Relaxed surfaces of AuHf9Pd4 (P4/mmm)

Miller indices refer to the conventional cell with roughly a = 3.3 Å, c = 25.4 Å. A slab's termination, or an adsorbate's site, needn't be the most stable one. Unless it was free, the lattice is the bulk crystal's, which may come from another functional.

A (001) slab (2 Au, 18 Hf and 8 Pd atoms), relaxed in r2SCAN:
28
Lattice="4.604 0 0 0 4.604 0 0 0 40.6136" pbc="T T F"
Au 0 0 7.71
Hf 2.302 0 9.391
Hf 0 2.302 9.391
Hf 0 0 11.436
Hf 2.302 2.302 11.362
Pd 2.302 0 13.108
Pd 0 2.302 13.108
Hf 0 0 14.836
Hf 2.302 2.302 14.832
Hf 2.302 0 16.856
Hf 0 2.302 16.856
Pd 0 0 18.663
Pd 2.302 2.302 18.676
Hf 2.302 0 20.307
Hf 0 2.302 20.307
Pd 0 0 21.938
Pd 2.302 2.302 21.951
Hf 2.302 0 23.758
Hf 0 2.302 23.758
Hf 0 0 25.782
Hf 2.302 2.302 25.778
Pd 2.302 0 27.505
Pd 0 2.302 27.505
Hf 2.302 2.302 29.177
Hf 0 0 29.251
Hf 2.302 0 31.223
Hf 0 2.302 31.223
Au 2.302 2.302 32.904

A (001) slab (1 Au, 9 Hf and 4 Pd atoms), relaxed in r2SCAN with the first 8 atoms held:
14
Lattice="3.2555 0 0 0 3.2555 0 0 0 38.7484" pbc="T T F"
Pd 1.628 1.628 13.107
Hf 0 0 14.834
Hf 1.628 1.628 16.854
Pd 0 0 18.667
Hf 1.628 1.628 20.307
Pd 0 0 21.947
Hf 1.628 1.628 23.76
Hf 0 0 25.779
Au 0 0 7.663
Hf 1.628 1.628 9.347
Hf 0 0 11.387
Pd 1.628 1.628 27.498
Hf 0 0 29.219
Hf 1.628 1.628 31.155

A (107) slab (5 Au, 45 Hf and 20 Pd atoms), relaxed in r2SCAN:
70
Lattice="3.2555 0 0 0 34.2838 0 0 0 25.0316" pbc="T T F"
Hf 0 31.119 7.516
Hf 0 16.163 7.568
Hf 1.628 18.8 7.603
Hf 1.628 23.689 7.621
Hf 0 26.316 7.63
Hf 1.628 8.752 7.694
Hf 0 11.398 7.692
Pd 1.628 28.751 7.739
Hf 1.628 33.775 7.735
Pd 1.628 13.824 7.836
Au 0 21.285 7.76
Hf 1.628 4.112 7.919
Pd 0 6.383 8.007
Pd 0 1.855 8.177
Pd 1.628 26.484 9.848
Pd 1.628 11.579 9.897
Au 0 19.025 9.945
Hf 0 28.913 9.905
Pd 0 33.758 9.95
Hf 0 14.019 10.005
Hf 1.628 31.491 10.021
Hf 1.628 16.613 10.071
Hf 1.628 21.562 10.102
Hf 0 24.145 10.119
Pd 0 4.18 10.168
Hf 1.628 6.678 10.192
Hf 0 9.261 10.173
Hf 1.628 1.84 10.392
Hf 0 26.74 12.303
Pd 0 31.679 12.3
Hf 0 11.893 12.39
Pd 1.628 9.56 12.545
Au 0 16.972 12.516
Hf 1.628 19.441 12.468
Pd 1.628 24.385 12.486
Hf 1.628 29.336 12.452
Hf 1.628 34.114 12.516
Hf 1.628 4.608 12.579
Hf 1.628 14.503 12.564
Hf 0 22.051 12.642
Pd 0 2.265 12.732
Hf 0 7.205 12.729
Hf 1.628 32.105 14.64
Hf 1.628 27.267 14.839
Hf 0 9.8 14.913
Hf 1.628 12.382 14.929
Hf 0 24.683 14.859
Pd 0 29.764 14.864
Hf 1.628 2.454 15.01
Hf 1.628 17.331 14.961
Hf 0 19.926 15.027
Pd 0 0.186 15.082
Hf 0 5.031 15.126
Au 0 14.919 15.087
Pd 1.628 22.366 15.134
Pd 1.628 7.461 15.183
Pd 0 32.089 16.855
Pd 0 27.561 17.025
Hf 1.628 29.832 17.113
Pd 1.628 20.12 17.195
Hf 1.628 0.169 17.296
Pd 1.628 5.193 17.292
Au 0 12.659 17.271
Hf 0 22.546 17.34
Hf 1.628 25.192 17.338
Hf 0 7.628 17.401
Hf 1.628 10.255 17.411
Hf 1.628 15.144 17.428
Hf 0 2.825 17.516
Hf 0 17.782 17.464

A (110) slab (5 Au, 45 Hf and 20 Pd atoms), relaxed in r2SCAN:
70
Lattice="4.604 0 0 0 25.6136 0 0 0 24.208" pbc="T T F"
Hf 0 12.807 7.294
Au 2.302 0 7.607
Hf 0 1.761 7.611
Hf 2.302 3.984 7.609
Pd 0 5.634 7.605
Hf 2.302 7.283 7.611
Hf 0 9.518 7.638
Pd 2.302 11.183 7.608
Pd 2.302 14.43 7.608
Hf 0 16.096 7.638
Hf 2.302 18.331 7.611
Pd 0 19.98 7.605
Hf 2.302 21.63 7.609
Hf 0 23.853 7.611
Pd 0 11.326 9.646
Pd 0 14.288 9.646
Pd 2.302 5.63 9.736
Pd 2.302 19.984 9.736
Au 0 0 9.816
Hf 2.302 1.885 9.794
Hf 0 3.87 9.791
Hf 0 7.374 9.804
Hf 2.302 9.37 9.803
Hf 2.302 12.807 9.766
Hf 2.302 16.243 9.803
Hf 0 18.239 9.804
Hf 0 21.744 9.791
Hf 2.302 23.729 9.794
Au 2.302 0 12.104
Hf 0 1.865 12.104
Hf 2.302 3.892 12.104
Pd 0 5.614 12.104
Hf 2.302 7.368 12.104
Hf 0 9.406 12.104
Pd 2.302 11.177 12.104
Hf 0 12.807 12.104
Pd 2.302 14.436 12.104
Hf 0 16.207 12.104
Hf 2.302 18.246 12.104
Pd 0 19.999 12.104
Hf 2.302 21.721 12.104
Hf 0 23.749 12.104
Au 0 0 14.392
Hf 2.302 1.885 14.414
Hf 0 3.87 14.417
Hf 0 7.374 14.404
Hf 2.302 9.37 14.405
Hf 2.302 12.807 14.442
Hf 2.302 16.243 14.405
Hf 0 18.239 14.404
Hf 0 21.744 14.417
Hf 2.302 23.729 14.414
Pd 2.302 5.63 14.472
Pd 2.302 19.984 14.472
Pd 0 11.326 14.562
Pd 0 14.288 14.562
Au 2.302 0 16.601
Hf 0 1.761 16.597
Hf 2.302 3.984 16.599
Pd 0 5.634 16.603
Hf 2.302 7.283 16.597
Hf 0 9.518 16.57
Pd 2.302 11.183 16.6
Pd 2.302 14.43 16.6
Hf 0 16.096 16.57
Hf 2.302 18.331 16.597
Pd 0 19.98 16.603
Hf 2.302 21.63 16.599
Hf 0 23.853 16.597
Hf 0 12.807 16.913
